Relaxed surfaces of ZrAs3 (P21/m)

Miller indices refer to the conventional cell with roughly a = 6.8 Å, b = 3.7 Å, c = 63.9 Å, beta = 93.4°. A slab's termination, or an adsorbate's site, needn't be the most stable one. Unless it was free, the lattice is the bulk crystal's, which may come from another functional.

A (001) slab (60 As and 20 Zr atoms), relaxed in r2SCAN+D4 with the first 69 atoms held:
80
Lattice="3.6839 0 0 0 6.795 0 0 0 76.9577" pbc="T T F"
As 2.763 4.369 12.399
As 0.921 0.88 12.519
As 2.763 2.521 14.484
As 0.921 5.827 14.603
As 0.921 3.491 15.78
As 2.763 0.054 15.929
As 2.763 5.102 17.876
As 0.921 1.513 18.177
As 0.921 6.039 19.24
As 2.763 2.544 19.502
As 2.763 0.903 21.451
As 0.921 2.567 22.264
As 2.763 4.445 23.016
As 0.921 6.106 24.11
Zr 2.763 1.626 24.203
Zr 2.763 4.907 25.839
As 0.921 2.824 25.928
As 2.763 0.816 26.884
As 0.921 6.008 27.67
As 2.763 3.973 28.65
Zr 0.921 1.871 28.75
Zr 0.921 5.264 30.366
As 2.763 0.577 30.483
As 0.921 2.593 31.446
As 2.763 4.199 32.218
As 0.921 6.219 33.179
Zr 2.763 1.531 33.296
Zr 2.763 4.929 34.907
As 0.921 2.822 35.026
As 2.763 0.804 35.987
As 0.921 5.993 36.758
As 2.763 3.973 37.72
Zr 0.921 1.867 37.838
Zr 0.921 5.264 39.448
As 2.763 0.575 39.567
As 0.921 2.595 40.528
As 2.763 4.2 41.299
As 0.921 6.22 42.261
Zr 2.763 1.531 42.379
Zr 2.763 4.928 43.989
As 0.921 2.822 44.108
As 2.763 0.803 45.069
As 0.921 5.992 45.84
As 2.763 3.973 46.801
Zr 0.921 1.867 46.92
Zr 0.921 5.264 48.53
As 2.763 0.575 48.648
As 0.921 2.595 49.61
As 2.763 4.2 50.381
As 0.921 6.22 51.342
Zr 2.763 1.531 51.461
Zr 2.763 4.928 53.071
As 0.921 2.822 53.189
As 2.763 0.802 54.151
As 0.921 5.991 54.922
As 2.763 3.973 55.883
Zr 0.921 1.866 56.002
Zr 0.921 5.264 57.613
As 2.763 0.576 57.73
As 0.921 2.596 58.691
As 2.763 4.202 59.463
As 0.921 6.218 60.426
Zr 2.763 1.531 60.543
Zr 2.763 4.924 62.159
As 0.921 2.822 62.259
As 2.763 0.787 63.239
As 0.921 5.979 64.025
As 2.763 3.971 64.981
Zr 0.921 1.888 65.07
As 0.921 0.717 7.622
As 2.763 4.127 7.624
As 2.763 1.833 8.889
As 0.921 5.211 8.917
As 0.921 3.245 11.172
As 2.763 6.699 11.188
Zr 0.921 5.118 66.748
As 2.763 0.699 66.848
As 0.921 2.186 67.908
As 2.763 4.112 68.79
As 0.921 5.644 69.4

A (001) slab (60 As and 20 Zr atoms), relaxed in r2SCAN+D4:
80
Lattice="3.6839 0 0 0 6.795 0 0 0 76.9415" pbc="T T F"
As 2.763 3.296 7.289
As 0.921 6.692 7.284
As 2.763 1.025 8.574
As 0.921 4.44 8.566
As 0.921 2.323 10.914
As 2.763 5.715 10.855
As 0.921 0.052 12.141
As 2.763 3.473 12.185
As 2.763 1.112 14.492
As 0.921 2.665 15.179
As 2.763 4.58 16.03
As 0.921 6.087 17.115
Zr 2.763 1.664 17.178
As 0.921 2.824 18.921
Zr 2.763 4.897 18.891
As 2.763 0.82 19.884
As 0.921 6.016 20.693
As 2.763 3.973 21.676
Zr 0.921 1.876 21.76
Zr 0.921 5.268 23.388
As 2.763 0.581 23.493
As 0.921 2.593 24.462
As 2.763 4.202 25.236
As 0.921 6.221 26.199
Zr 2.763 1.533 26.312
Zr 2.763 4.93 27.926
As 0.921 2.823 28.042
As 2.763 0.806 29.004
As 0.921 5.992 29.775
As 2.763 3.974 30.739
Zr 0.921 1.867 30.854
Zr 0.921 5.264 32.466
As 2.763 0.576 32.582
As 0.921 2.593 33.545
As 2.763 4.202 34.315
As 0.921 6.22 35.279
Zr 2.763 1.532 35.395
Zr 2.763 4.929 37.006
As 0.921 2.823 37.122
As 2.763 0.804 38.086
As 0.921 5.991 38.856
As 2.763 3.972 39.819
Zr 0.921 1.866 39.935
Zr 0.921 5.263 41.547
As 2.763 0.575 41.662
As 0.921 2.593 42.626
As 2.763 4.201 43.396
As 0.921 6.219 44.359
Zr 2.763 1.531 44.475
Zr 2.763 4.928 46.087
As 0.921 2.821 46.203
As 2.763 0.803 47.166
As 0.921 5.989 47.937
As 2.763 3.972 48.9
Zr 0.921 1.865 49.015
Zr 0.921 5.262 50.63
As 2.763 0.574 50.742
As 0.921 2.593 51.705
As 2.763 4.202 52.48
As 0.921 6.214 53.448
Zr 2.763 1.527 53.554
Zr 2.763 4.919 55.181
As 0.921 2.822 55.265
As 2.763 0.779 56.249
As 0.921 5.975 57.057
As 2.763 3.971 58.02
Zr 0.921 1.898 58.051
As 2.763 0.708 59.826
Zr 0.921 5.131 59.763
As 0.921 2.215 60.911
As 2.763 4.13 61.763
As 0.921 5.683 62.449
As 0.921 3.322 64.757
As 2.763 6.743 64.8
As 2.763 4.472 66.027
As 0.921 1.08 66.087
As 2.763 2.355 68.376
As 0.921 5.77 68.368
As 2.763 0.103 69.658
As 0.921 3.499 69.652
